Relaxed structures from a DFT study of a regular Ga-O bond near the interface of amorphous Al2O3 on amorphous InGaZn4O7

They can include metastable forms and reference structures, such as a clean host or a free molecule. Learned potentials proposed many of the starting structures, and made any amorphous part.

A reaction's end (Al52Ga11H2In11O155Zn44), relaxed in r2SCAN:
275
Lattice="11 0 0 0 11 0 0 0 25.5228" pbc="T T T"
O 2.178 0.341 0.014
Al 3.62 1.373 0.06
Zn 3.569 4.42 0.058
Zn 0.55 1.342 0.224
O 5.522 3.919 0.185
O 8.555 7.771 0.185
Al 10.679 4.597 0.365
Zn 2.242 6.988 0.393
Zn 10.511 7.924 0.44
Zn 5.083 8.653 0.394
Ga 6.645 0.52 0.522
O 7.002 9.749 0.598
In 7.552 5.83 0.676
O 3.203 8.86 0.807
Zn 8.619 2.321 1.437
O 6.005 7.214 1.444
O 2.986 5.617 1.455
O 3.955 1.889 1.719
O 10.419 1.565 1.854
O 6.874 1.381 2.133
O 7.756 3.996 2.079
O 0.865 7.616 2.093
In 7.742 8.466 2.137
O 10.846 4.486 2.155
In 5.696 3.207 2.289
Zn 4.458 6.53 2.397
Zn 1.349 5.715 2.596
O 8.694 6.614 2.581
Zn 2.349 8.909 2.648
Zn 10.716 10.907 2.833
O 9.53 9.375 2.982
O 1.666 10.692 3.049
Ga 3.042 0.96 3.057
Zn 0.333 2.789 3.178
O 4.866 4.886 3.338
Zn 10.474 7.684 3.53
O 3.784 7.913 3.633
In 8.945 4.827 3.651
O 6.942 9.582 3.679
Zn 6.316 0.619 3.849
O 2.159 2.444 3.812
O 4.405 10.986 3.811
O 5.47 2.51 4.403
Zn 5.236 8.977 4.45
O 1.942 5.463 4.46
Ga 8.642 10.013 4.635
O 10.201 3.373 4.721
In 3.425 3.851 4.682
O 10.276 0.165 4.822
Zn 5.731 5.77 4.846
O 0.921 8.373 4.839
O 9.952 6.308 5.056
Zn 2.601 7.298 5.087
O 7.555 5.021 5.277
Zn 1.016 10.319 5.263
O 7.655 0.442 5.369
O 6.355 7.399 5.583
Zn 4.308 0.589 5.674
In 0.378 4.824 5.772
O 8.918 8.643 5.845
Zn 9.434 1.587 5.924
Ga 8.127 6.854 5.929
O 4.65 4.671 6.108
O 2.462 0.283 6.165
In 6.452 3.252 6.187
O 4.995 9.775 6.216
In 10.767 7.947 6.604
O 1.849 3.594 6.679
O 3.275 7.707 6.838
Zn 6.607 10.81 6.903
Zn 1.534 1.668 7.021
O 5.393 1.477 7.055
O 8.209 2.491 7.142
Zn 5.368 8.153 7.247
O 0.581 6.169 7.447
O 0.827 9.52 7.396
Zn 2.912 9.619 7.36
O 10.72 1.5 7.592
O 8.727 6.846 7.746
Zn 4.686 5.132 7.988
O 6.252 4.043 8.222
Zn 2.361 6.795 8.237
O 6.715 9.594 8.388
Ga 1.992 3.828 8.548
Zn 4.227 1.193 8.589
Zn 9.713 2.87 8.555
O 5.6 6.763 8.551
Zn 0.092 10.838 8.591
Zn 6.995 2.353 8.79
O 2.548 2.103 8.918
Zn 7.305 5.598 8.888
O 3.855 10.302 8.941
Zn 10.252 5.718 8.963
O 3.129 5.119 9.145
In 8.292 8.479 9.11
O 0.41 4.006 9.434
O 8.812 4.456 9.391
O 9.523 10.089 9.565
O 5.692 1.384 9.931
O 2.394 7.707 9.874
O 8.556 2.018 10.054
Zn 5.671 10.214 10.055
O 10.463 7.156 10.247
O 1.154 10.933 10.238
O 7.523 7.056 10.421
Zn 5.503 7.278 10.406
Ga 8.548 0.309 10.685
In 2.843 9.603 10.706
In 2.083 1.677 11.01
Ga 8.452 3.655 11.15
Ga 1.108 7.217 11.061
Zn 3.475 5.098 11.234
O 7.221 10.237 11.247
O 6.614 3.901 11.345
O 4.763 8.845 11.27
Zn 10.756 9.825 11.278
Ga 5.399 2.487 11.367
Zn 0.404 4.354 11.4
O 3.684 3.172 11.516
Zn 8.983 6.953 11.703
O 3.43 0.309 11.862
O 9.627 4.972 11.864
O 9.757 0.272 12.046
O 4.94 6.139 11.951
O 1.2 8.775 12.04
O 1.705 5.735 12.067
O 0.646 2.634 12.219
O 9.414 8.609 12.658
Zn 6.482 5.314 12.765
O 8.525 2.686 12.868
Zn 4.781 7.849 13.004
Zn 7.767 9.6 13.002
O 5.684 1.587 13.05
Ga 10.132 1.617 13.183
Al 4.171 0.518 13.421
O 7.984 6.239 13.633
Zn 0.039 8.594 13.682
Zn 9.708 5.413 13.758
O 3.042 7.5 13.881
Al 2.012 6.063 14.039
Ga 7.105 2.409 14.053
Zn 1.687 2.619 14.104
Zn 4.357 3.303 14.084
O 6.375 8.337 14.128
O 0.538 1.091 14.242
O 2.704 4.403 14.235
O 0.211 6.644 14.225
O 6.185 4.087 14.322
O 4.273 9.966 14.347
O 3.35 1.674 14.371
H 9.226 1.22 14.555
O 7.238 10.666 14.572
H 9.473 3.237 14.681
O 10.279 3.776 14.659
O 1.286 9.529 14.874
Al 7.599 7.327 14.999
Al 2.923 8.88 14.957
Al 5.855 9.792 15.281
Al 0.454 10.956 15.532
Al 8.303 0.367 15.784
O 7.49 1.968 15.812
O 9.142 7.767 15.843
O 9.79 10.387 15.925
O 4.346 5.72 16.011
O 1.774 6 15.972
Al 5.908 4.789 16.078
Al 0.139 6.771 16.071
O 4.591 3.294 16.187
Al 2.975 4.456 16.158
O 1.501 3.255 16.252
O 6.833 6.394 16.259
Al 10.827 3.862 16.362
O 5.31 0.135 16.58
O 3.225 8.383 16.615
O 6.515 8.935 16.712
O 10.151 5.467 16.759
O 0.914 0.552 17.041
Al 9.732 8.985 16.979
Al 4.844 1.789 17.076
O 7.381 4.176 17.06
O 0.344 8.225 17.113
O 9.799 2.839 17.277
Al 3.535 6.526 17.425
Al 1.633 1.995 17.54
O 7.823 0.175 17.64
Al 7.862 2.484 17.572
Al 8.538 5.377 17.614
Al 6.446 7.495 17.818
Al 1.942 8.664 17.842
O 3.297 1.552 17.947
O 3.057 4.761 17.938
Al 6.174 10.305 17.966
O 6.108 2.343 18.245
O 5.038 6.591 18.451
O 7.782 6.628 18.617
O 2.431 7.212 18.648
O 9.437 9.451 18.675
O 2.235 10.059 18.837
O 1.055 2.98 18.891
O 6.005 8.865 19.069
Al 8.939 0.188 19.232
O 8.724 1.955 19.19
Al 10.147 3.076 19.157
O 9.171 4.599 19.162
O 5.116 0.149 19.341
Al 3.36 0.356 19.256
Al 2.499 4.215 19.491
Al 5.71 3.127 19.747
O 3.911 3.13 20.124
O 6.439 4.714 20.089
O 1.135 5.314 20.093
Al 5.191 5.965 20.098
Al 9.994 8.531 20.07
Al 8.176 5.652 20.199
O 0.725 8.441 20.151
O 10.68 0.284 20.251
Al 2.024 6.987 20.352
Al 1.189 10.171 20.417
O 9.35 7.014 20.499
Al 5.048 8.686 20.564
O 7.751 10.822 20.554
O 3.57 5.608 20.656
O 2.459 0.443 20.795
Al 6.106 0.377 20.877
O 10.549 3.038 20.972
O 3.314 8.367 20.99
O 5.881 2.096 21.174
O 5.858 7.198 21.197
Al 0.569 4.383 21.448
Al 10.75 1.434 21.69
O 9.523 9.216 21.659
O 5.298 10.013 21.678
Al 4.232 2.656 21.869
O 2.186 3.781 22.073
O 8.361 5.581 22.062
O 1.83 6.671 22.159
Al 9.032 7.328 22.215
Al 8.397 10.503 22.234
O 0.942 10.104 22.363
O 9.234 1.143 22.533
Al 3.284 5.36 22.527
Al 2.349 0.337 22.592
O 3.951 1.171 22.799
O 4.707 4.107 22.835
Al 2.976 8.095 22.765
O 6.837 0.347 23.007
O 1.07 1.633 22.959
O 10.782 4.839 22.984
O 7.63 7.971 23.02
Al 5.973 7.248 23.093
O 4.211 6.853 23.175
O 10.437 7.524 23.304
O 7.553 3.399 23.413
Al 8.953 4.603 23.364
Al 10.614 9.343 23.388
Al 5.066 10.591 23.401
O 3.251 9.869 23.506
Al 7.903 1.679 23.565
Al 0.819 6.382 23.68
Al 1.643 3.282 23.798
O 8.96 9.973 23.911
Al 6.038 4.24 24.011
O 2.276 5.116 24.11
O 5.75 8.893 24.113
O 6.532 5.905 24.221
O 1.94 7.888 24.249
Al 7.698 8.914 24.573
O 3.022 2.763 24.781
Al 2.121 9.592 25.035
O 5.049 0.437 25.1
O 0.39 3.174 25.129
O 9.069 4.75 25.148
O 0.296 9.569 25.102
O 8.02 1.495 25.292
O 0.337 6.164 25.446

A reaction's end (Al52Ga11H2In11O155Zn44), relaxed in HSE06:
275
Lattice="11 0 0 0 11 0 0 0 25.5228" pbc="T T T"
Al 3.616 1.353 0.048
Zn 3.564 4.395 0.044
Zn 0.555 1.347 0.197
O 5.511 3.881 0.171
O 8.563 7.769 0.176
Al 10.69 4.593 0.339
Zn 2.237 6.986 0.376
Zn 10.519 7.914 0.427
Zn 5.092 8.645 0.383
Ga 6.645 0.509 0.507
O 7.006 9.741 0.575
In 7.581 5.837 0.67
O 3.204 8.85 0.781
Zn 8.623 2.307 1.424
O 3.001 5.62 1.429
O 6.022 7.211 1.429
O 3.96 1.869 1.704
O 10.438 1.568 1.839
O 6.872 1.378 2.11
O 7.776 3.998 2.066
O 10.874 4.489 2.123
O 0.88 7.61 2.091
In 7.757 8.466 2.111
In 5.72 3.209 2.267
Zn 4.465 6.536 2.38
Zn 1.371 5.71 2.579
O 8.682 6.608 2.559
Zn 2.37 8.915 2.625
Zn 10.739 10.91 2.811
O 9.546 9.378 2.943
Ga 3.064 0.974 3.066
O 1.694 10.698 3.05
Zn 0.346 2.805 3.162
O 4.879 4.889 3.31
Zn 10.494 7.708 3.529
In 8.955 4.839 3.638
O 3.807 7.928 3.626
O 6.966 9.595 3.632
O 2.188 2.465 3.806
O 4.414 0.029 3.859
Zn 6.317 0.657 3.86
O 5.538 2.559 4.37
Zn 5.297 8.961 4.444
O 1.97 5.477 4.45
In 3.451 3.874 4.645
Ga 8.649 10.023 4.587
O 10.222 3.411 4.693
O 10.284 0.17 4.791
Zn 5.76 5.743 4.83
O 0.934 8.389 4.851
O 9.979 6.313 5.03
Zn 2.618 7.327 5.082
Zn 1.014 10.33 5.243
O 7.588 5.043 5.271
O 7.681 0.437 5.35
O 6.349 7.386 5.567
Zn 4.282 0.493 5.747
In 0.402 4.844 5.746
O 8.931 8.635 5.764
Zn 9.431 1.571 5.921
Ga 8.125 6.878 5.902
O 4.651 4.668 6.09
O 2.427 0.253 6.22
In 6.455 3.253 6.175
O 5.118 9.764 6.205
In 10.748 7.937 6.578
O 1.825 3.611 6.684
O 3.252 7.75 6.854
Zn 6.657 10.828 6.92
O 5.398 1.484 7.047
Zn 1.533 1.69 7.046
O 8.194 2.489 7.116
Zn 5.315 8.152 7.235
O 0.581 6.183 7.43
O 0.742 9.493 7.44
Zn 2.774 9.611 7.462
O 10.709 1.502 7.596
O 8.751 6.929 7.721
Zn 4.703 5.149 7.979
O 6.271 4.075 8.19
Zn 2.342 6.813 8.255
Zn 9.679 2.884 8.53
Ga 1.992 3.86 8.54
O 5.626 6.792 8.546
O 6.813 9.715 8.483
Zn 4.235 1.179 8.59
Zn 0.064 10.854 8.625
Zn 6.952 2.366 8.773
Zn 7.332 5.656 8.832
O 2.578 2.148 8.906
O 3.895 10.288 8.906
Zn 10.284 5.743 8.975
O 3.138 5.147 9.126
In 8.357 8.536 9.114
O 8.815 4.509 9.343
O 0.42 4.034 9.434
O 9.547 10.126 9.68
O 2.417 7.756 9.884
O 5.67 1.411 9.953
O 8.498 2.079 10.019
Zn 5.79 10.299 10.134
O 1.288 10.95 10.167
O 10.504 7.126 10.311
O 7.576 7.137 10.42
Zn 5.566 7.313 10.41
In 2.926 9.637 10.687
Ga 8.652 0.424 10.799
In 2.14 1.701 10.987
Ga 8.431 3.688 11.09
Ga 1.145 7.295 11.092
Zn 3.499 5.107 11.247
O 4.842 8.894 11.273
Zn 10.867 10.016 11.347
Ga 5.426 2.484 11.413
O 6.622 3.912 11.381
Zn 0.431 4.452 11.383
O 7.261 10.494 11.436
O 3.731 3.193 11.519
Zn 9.02 7.009 11.739
O 10.13 0.723 11.801
O 3.475 0.337 11.862
O 9.608 4.925 11.856
O 4.967 6.17 11.943
O 1.744 5.799 12.075
O 1.225 8.85 12.059
O 0.869 2.773 12.223
O 9.405 8.748 12.645
Zn 6.491 5.326 12.787
O 8.481 2.587 12.868
Zn 4.716 7.852 12.994
Ga 10.273 2.075 13.095
Zn 7.641 9.528 13.051
O 5.649 1.651 13.153
Al 4.138 0.544 13.451
O 8.021 6.28 13.614
H 9.41 0.007 13.74
Zn 0.019 8.598 13.683
H 8.756 0.35 13.753
Zn 9.675 5.302 13.799
O 3 7.547 13.895
Al 2.012 6.077 14.037
Ga 7.145 2.45 14.119
Zn 4.341 3.27 14.093
O 6.311 8.297 14.139
Zn 1.633 2.677 14.182
O 0.219 6.684 14.233
O 2.763 4.449 14.252
O 0.242 1.227 14.367
O 3.25 1.665 14.369
O 10.504 3.725 14.402
O 6.215 4.092 14.354
O 4.2 9.983 14.359
O 7.119 10.587 14.69
O 1.209 9.626 14.874
Al 7.568 7.32 15.002
Al 2.828 8.927 14.962
Al 5.716 9.736 15.325
Al 0.362 0.03 15.572
O 7.782 1.871 15.779
O 9.029 7.867 15.857
Al 8.088 0.158 16.011
O 4.362 5.715 16.038
O 1.815 6.014 15.985
O 9.712 10.458 16.027
Al 10.756 3.791 16.115
Al 5.9 4.774 16.082
Al 0.188 6.721 16.061
O 4.61 3.268 16.187
Al 2.97 4.464 16.155
O 1.494 3.281 16.259
O 6.858 6.358 16.27
O 5.277 0.142 16.613
O 10.087 5.436 16.578
O 3.171 8.42 16.605
O 6.301 8.87 16.748
O 7.391 4.144 16.997
Al 9.736 8.978 16.994
O 0.925 0.576 17.057
Al 4.834 1.788 17.126
O 0.325 8.184 17.094
O 9.851 2.884 17.247
Al 3.522 6.504 17.436
Al 1.625 2.031 17.539
Al 7.963 2.533 17.53
Al 8.525 5.38 17.538
Al 6.42 7.455 17.843
Al 1.916 8.654 17.85
O 7.707 10.987 17.754
O 3.06 4.744 17.941
O 3.284 1.56 17.968
Al 6.053 10.235 18.018
O 6.166 2.326 18.224
O 5.025 6.555 18.47
O 7.783 6.601 18.599
O 2.427 7.207 18.647
O 9.48 9.431 18.693
O 2.199 10.047 18.847
O 1.09 2.963 18.931
O 8.793 1.892 19.082
Al 10.195 3.08 19.101
O 9.167 4.579 19.094
O 5.993 8.817 19.126
Al 8.926 0.134 19.25
Al 3.315 0.348 19.26
O 5.068 0.123 19.36
Al 2.509 4.199 19.498
Al 5.739 3.098 19.731
O 3.944 3.123 20.116
O 6.455 4.689 20.071
O 1.14 5.303 20.087
Al 5.195 5.927 20.111
Al 10.006 8.504 20.082
Al 8.192 5.622 20.163
O 0.732 8.417 20.163
O 10.666 0.255 20.276
Al 2.031 6.966 20.353
Al 1.171 10.153 20.434
O 9.345 6.992 20.485
Al 5.044 8.64 20.603
O 7.748 10.818 20.575
O 3.569 5.585 20.656
O 2.436 0.427 20.799
Al 6.095 0.346 20.884
O 10.528 3.033 20.943
O 3.315 8.338 20.997
O 5.897 2.071 21.159
O 5.853 7.152 21.22
Al 0.569 4.362 21.43
Al 10.741 1.434 21.674
O 9.513 9.19 21.657
O 5.301 9.985 21.688
Al 4.252 2.64 21.856
O 8.37 5.55 22.035
O 2.186 3.764 22.052
O 1.837 6.645 22.154
Al 9.025 7.298 22.203
Al 8.407 10.496 22.236
O 0.944 10.081 22.37
O 9.234 1.137 22.534
Al 3.28 5.339 22.521
Al 2.344 0.327 22.589
O 3.954 1.154 22.777
O 4.712 4.085 22.831
Al 2.979 8.07 22.764
O 1.062 1.624 22.938
O 6.837 0.331 23.008
O 10.784 4.816 22.967
O 7.632 7.931 23.026
Al 5.974 7.216 23.104
O 4.21 6.827 23.183
O 10.436 7.497 23.282
O 7.556 3.385 23.413
Al 8.955 4.589 23.351
Al 10.615 9.313 23.376
Al 5.065 10.57 23.401
O 3.254 9.853 23.495
Al 7.9 1.666 23.558
Al 0.82 6.36 23.661
Al 1.641 3.271 23.776
O 8.963 9.953 23.899
Al 6.041 4.218 24.014
O 2.273 5.092 24.094
O 5.755 8.87 24.101
O 6.536 5.878 24.231
O 1.936 7.875 24.229
Al 7.698 8.898 24.558
O 3.006 2.739 24.772
Al 2.118 9.579 25.01
O 5.046 0.419 25.091
O 0.387 3.17 25.1
O 9.078 4.751 25.13
O 0.297 9.545 25.085
O 8.02 1.481 25.28
O 0.344 6.159 25.426
O 2.172 0.326 25.509

A reaction's end (Al52Ga11H2In11O155Zn44), relaxed in HSE06:
275
Lattice="11 0 0 0 11 0 0 0 25.5228" pbc="T T T"
Al 3.626 1.368 0.037
Zn 3.578 4.417 0.042
Zn 0.56 1.354 0.199
O 5.527 3.909 0.171
O 8.564 7.783 0.176
Al 10.695 4.607 0.338
Zn 2.241 6.999 0.374
Zn 10.521 7.931 0.412
Zn 5.093 8.656 0.373
Ga 6.652 0.52 0.5
O 7.008 9.752 0.578
In 7.576 5.846 0.667
O 3.207 8.863 0.779
Zn 8.628 2.313 1.419
O 3.001 5.632 1.429
O 6.018 7.221 1.424
O 3.967 1.88 1.696
O 10.438 1.567 1.839
O 6.879 1.38 2.107
O 7.776 3.998 2.063
O 10.874 4.497 2.121
O 0.873 7.618 2.087
In 7.75 8.471 2.115
In 5.725 3.211 2.265
Zn 4.468 6.54 2.379
Zn 1.369 5.718 2.576
O 8.671 6.608 2.559
Zn 2.361 8.92 2.622
Zn 10.725 10.912 2.828
Ga 3.054 0.972 3.041
O 9.531 9.376 2.966
O 1.681 10.703 3.037
Zn 0.343 2.811 3.158
O 4.88 4.89 3.308
Zn 10.485 7.7 3.523
In 8.946 4.837 3.638
O 3.791 7.922 3.621
O 6.952 9.583 3.649
O 4.408 0.024 3.828
Zn 6.316 0.647 3.846
O 2.186 2.463 3.793
O 5.536 2.548 4.367
O 1.96 5.465 4.449
Zn 5.267 8.964 4.442
In 3.45 3.87 4.628
Ga 8.635 10.003 4.614
O 10.215 3.409 4.689
O 10.265 0.158 4.81
Zn 5.753 5.736 4.839
O 0.921 8.376 4.847
O 9.963 6.31 5.032
Zn 2.607 7.316 5.078
O 7.575 5.023 5.272
Zn 0.993 10.314 5.268
O 7.656 0.42 5.366
O 6.348 7.382 5.57
Zn 4.257 0.523 5.702
In 0.391 4.833 5.747
O 8.918 8.627 5.812
Zn 9.409 1.545 5.949
Ga 8.12 6.851 5.911
O 4.642 4.649 6.085
O 2.416 0.259 6.204
In 6.443 3.232 6.185
O 5.016 9.753 6.203
In 10.751 7.927 6.584
O 1.804 3.598 6.701
O 3.247 7.713 6.85
Zn 6.586 10.814 6.899
O 5.355 1.473 7.03
Zn 1.512 1.679 7.039
O 8.184 2.474 7.145
Zn 5.333 8.136 7.233
O 0.555 6.164 7.432
O 0.772 9.486 7.417
Zn 2.836 9.601 7.415
O 10.695 1.477 7.605
O 8.713 6.862 7.73
Zn 4.679 5.131 7.972
O 6.249 4.05 8.196
Zn 2.328 6.789 8.246
O 6.71 9.626 8.41
O 5.596 6.762 8.549
Zn 4.215 1.193 8.592
Zn 9.695 2.855 8.569
Ga 1.971 3.829 8.559
Zn 0.062 10.817 8.611
Zn 6.984 2.38 8.813
O 2.531 2.108 8.931
Zn 7.306 5.603 8.87
O 3.833 10.304 8.947
Zn 10.251 5.714 8.979
O 3.121 5.116 9.13
In 8.265 8.483 9.075
O 8.799 4.455 9.399
O 0.398 4.01 9.453
O 9.492 10.069 9.585
O 5.674 1.402 9.932
O 2.385 7.714 9.88
O 8.542 2.019 10.07
Zn 5.668 10.228 10.077
O 1.157 10.92 10.241
O 10.486 7.132 10.273
O 7.531 7.08 10.405
Zn 5.508 7.274 10.41
Ga 8.543 0.309 10.701
In 2.839 9.601 10.713
In 2.079 1.662 11.013
Ga 1.124 7.211 11.083
Ga 8.445 3.657 11.163
Zn 3.478 5.086 11.249
O 4.754 8.843 11.264
Zn 10.747 9.804 11.28
O 7.194 10.298 11.298
Ga 5.39 2.479 11.386
O 6.611 3.888 11.366
Zn 0.395 4.348 11.423
O 3.678 3.161 11.51
Zn 8.987 6.964 11.693
O 3.424 0.305 11.871
O 9.616 4.969 11.883
O 9.784 0.284 12.025
O 4.944 6.14 11.956
O 1.201 8.772 12.049
O 1.71 5.729 12.084
O 0.659 2.62 12.222
O 9.414 8.617 12.665
Zn 6.475 5.304 12.788
O 8.53 2.686 12.884
Zn 4.767 7.854 13.005
Zn 7.758 9.597 13.018
O 5.674 1.596 13.074
Ga 10.129 1.606 13.184
Al 4.162 0.519 13.431
O 7.973 6.251 13.647
Zn 0.043 8.589 13.694
Zn 9.691 5.42 13.78
O 3.035 7.507 13.9
Ga 7.116 2.4 14.07
Zn 1.683 2.624 14.112
Zn 4.359 3.289 14.124
Al 2.017 6.063 14.063
O 6.364 8.343 14.135
O 0.214 6.644 14.248
O 0.509 1.119 14.281
O 6.189 4.075 14.344
O 2.71 4.406 14.255
O 3.337 1.67 14.373
O 4.263 9.97 14.361
H 9.191 1.19 14.539
O 7.228 10.663 14.596
H 9.507 3.224 14.694
O 10.287 3.793 14.679
O 1.282 9.549 14.885
Al 7.582 7.334 15.013
Al 2.911 8.887 14.971
Al 5.844 9.792 15.291
Al 0.449 10.971 15.554
Al 8.29 0.354 15.809
O 7.508 1.965 15.833
O 9.121 7.779 15.856
O 9.79 10.396 15.945
O 4.344 5.711 16.023
O 1.779 5.997 15.989
Al 5.908 4.787 16.09
Al 0.153 6.771 16.087
O 4.596 3.287 16.209
Al 2.979 4.453 16.174
O 1.507 3.262 16.27
O 6.816 6.395 16.264
Al 10.841 3.879 16.377
O 5.31 0.137 16.593
O 3.213 8.38 16.623
O 6.489 8.926 16.716
O 10.156 5.48 16.774
Al 9.729 8.986 16.984
O 0.917 0.566 17.058
Al 4.854 1.786 17.102
O 7.386 4.185 17.063
O 0.341 8.226 17.114
O 9.805 2.868 17.289
Al 3.531 6.523 17.43
Al 1.639 2.003 17.555
Al 7.874 2.503 17.577
Al 8.548 5.372 17.628
O 7.818 0.143 17.651
Al 6.441 7.488 17.82
O 3.062 4.761 17.95
Al 1.936 8.659 17.851
O 3.301 1.551 17.96
Al 6.173 10.296 17.97
O 6.123 2.349 18.256
O 5.032 6.597 18.458
O 7.778 6.62 18.617
O 2.424 7.206 18.649
O 9.449 9.45 18.679
O 2.236 10.055 18.839
O 1.061 2.988 18.901
O 6.013 8.861 19.074
Al 8.94 0.179 19.227
O 8.738 1.944 19.171
Al 10.153 3.077 19.159
O 9.168 4.597 19.175
O 5.119 0.145 19.34
Al 3.364 0.345 19.256
Al 2.507 4.219 19.502
Al 5.715 3.131 19.754
O 3.921 3.137 20.129
O 6.438 4.719 20.092
O 1.143 5.314 20.097
Al 5.193 5.968 20.098
Al 10.003 8.535 20.072
O 10.684 0.281 20.249
Al 8.173 5.658 20.2
O 0.732 8.443 20.151
Al 2.034 6.983 20.351
Al 1.19 10.173 20.415
O 9.341 7.026 20.493
Al 5.06 8.683 20.563
O 7.758 10.825 20.553
O 3.575 5.607 20.655
O 2.462 0.439 20.789
Al 6.113 0.377 20.873
O 10.553 3.033 20.971
O 3.329 8.36 20.983
O 5.884 2.095 21.172
O 5.866 7.197 21.197
Al 0.576 4.377 21.442
Al 10.76 1.428 21.683
O 9.529 9.219 21.657
O 5.304 10.015 21.669
Al 4.238 2.658 21.868
O 2.194 3.781 22.062
O 8.37 5.586 22.056
O 1.844 6.67 22.15
Al 9.037 7.331 22.209
Al 8.407 10.509 22.227
O 0.943 10.117 22.355
O 9.243 1.143 22.528
Al 3.29 5.359 22.521
Al 2.354 0.34 22.582
O 3.954 1.172 22.791
O 4.714 4.104 22.836
Al 2.993 8.09 22.753
O 1.078 1.637 22.945
O 6.845 0.35 22.992
O 10.788 4.843 22.971
O 7.638 7.966 23.017
Al 5.983 7.244 23.088
O 4.222 6.847 23.169
O 10.446 7.526 23.287
O 7.566 3.404 23.408
Al 8.961 4.611 23.356
Al 10.619 9.343 23.37
Al 5.071 10.59 23.387
Al 7.909 1.682 23.549
O 3.258 9.868 23.485
Al 0.829 6.384 23.661
Al 1.65 3.286 23.784
O 8.966 9.973 23.899
Al 6.05 4.241 24.007
O 2.281 5.116 24.095
O 5.758 8.893 24.094
O 6.542 5.904 24.221
O 1.949 7.892 24.224
Al 7.704 8.916 24.559
O 3.016 2.761 24.776
Al 2.127 9.594 25.006
O 5.056 0.434 25.082
O 0.392 3.182 25.102
O 9.081 4.766 25.135
O 0.306 9.567 25.078
O 8.022 1.495 25.272
O 0.349 6.174 25.424
O 2.183 0.341 25.507
